Relaxed surfaces of C14S7H13O2N4 (P-1)

Miller indices refer to the conventional cell with roughly a = 4.7 Å, b = 5.6 Å, c = 43.8 Å, alpha = 75.4°, beta = 107.6°, gamma = 106.3°. A slab's termination, or an adsorbate's site, needn't be the most stable one. Unless it was free, the lattice is the bulk crystal's, which may come from another functional.

A (001) slab (28 C, 26 H, 8 N, 4 O and 14 S atoms), relaxed in r2SCAN+rVV10:
80
Lattice="4.6669 0 0 -1.6903 5.3792 0 0 0 51.5683" pbc="T T F"
H -0.103 0.929 6.204
N 1.974 4.477 6.446
C 4.052 0.237 6.866
O 1.414 2.361 7.045
C 1.382 3.552 7.303
N 0.702 3.991 8.434
S 3.857 0.907 8.479
C 1.001 5.104 9.014
C 1.967 0.03 10.238
N 1.971 1.174 10.866
S -0.77 4.21 10.928
N 1.137 1.197 11.927
C 0.511 0.042 12.088
H 3.295 2.007 13.157
S 2.33 5.109 13.336
C 3.764 1.433 13.956
H 0.054 1.878 14.226
S 2.643 1.42 15.356
H -1.446 4.863 15.935
C 3.781 1.147 16.744
H -0.072 1.873 16.684
C 2.621 5.103 16.815
H 1.808 4.376 16.869
H 3.188 1.388 17.628
S -0.909 4.813 18.2
H 1.681 4.421 19.323
C 2.645 4.849 19.613
S 4.117 1.167 20.24
H 3.087 4.218 20.389
H 2.017 0.351 21.105
C 2.938 0.748 21.547
H 3.375 0.026 22.245
O 2.657 1.964 22.225
C 1.783 1.826 23.243
H -0.606 5.149 23.209
C 1.047 0.751 23.662
S 1.511 3.229 24.215
C 0.247 1.076 24.787
C 0.379 2.369 25.224
H 4.276 0.356 25.283
C -0.23 3.023 26.345
H 0.54 5.036 26.285
C -0.098 4.317 26.781
S 3.305 2.163 27.354
C -0.899 4.642 27.906
C 3.032 3.566 28.326
H 0.755 0.243 28.359
O 2.158 3.428 29.344
H 1.441 5.367 29.323
C 1.877 4.644 30.022
H 2.798 5.042 30.463
H 1.729 1.175 31.179
S 0.698 4.225 31.329
C 2.171 0.544 31.956
H 3.134 0.971 32.245
S 1.057 0.579 33.368
H 1.627 4.005 33.94
H 3.007 1.016 34.699
C 2.194 0.289 34.754
C 1.034 4.246 34.824
H 0.221 3.519 34.885
H 1.594 0.529 35.633
S 2.172 3.972 36.213
H 0.094 3.514 37.342
C 1.051 3.959 37.612
S 2.485 0.283 38.232
H 1.521 3.386 38.411
C -0.363 5.35 39.48
N -0.989 4.195 39.642
S 0.918 1.182 40.64
N 2.845 4.219 40.703
C 2.848 5.362 41.331
C 3.814 0.289 42.554
N 4.113 1.402 43.135
S 0.959 4.485 43.089
C 3.433 1.841 44.265
O 3.401 3.031 44.523
C 0.764 5.155 44.703
N 2.841 0.915 45.122
H 0.252 4.464 45.365
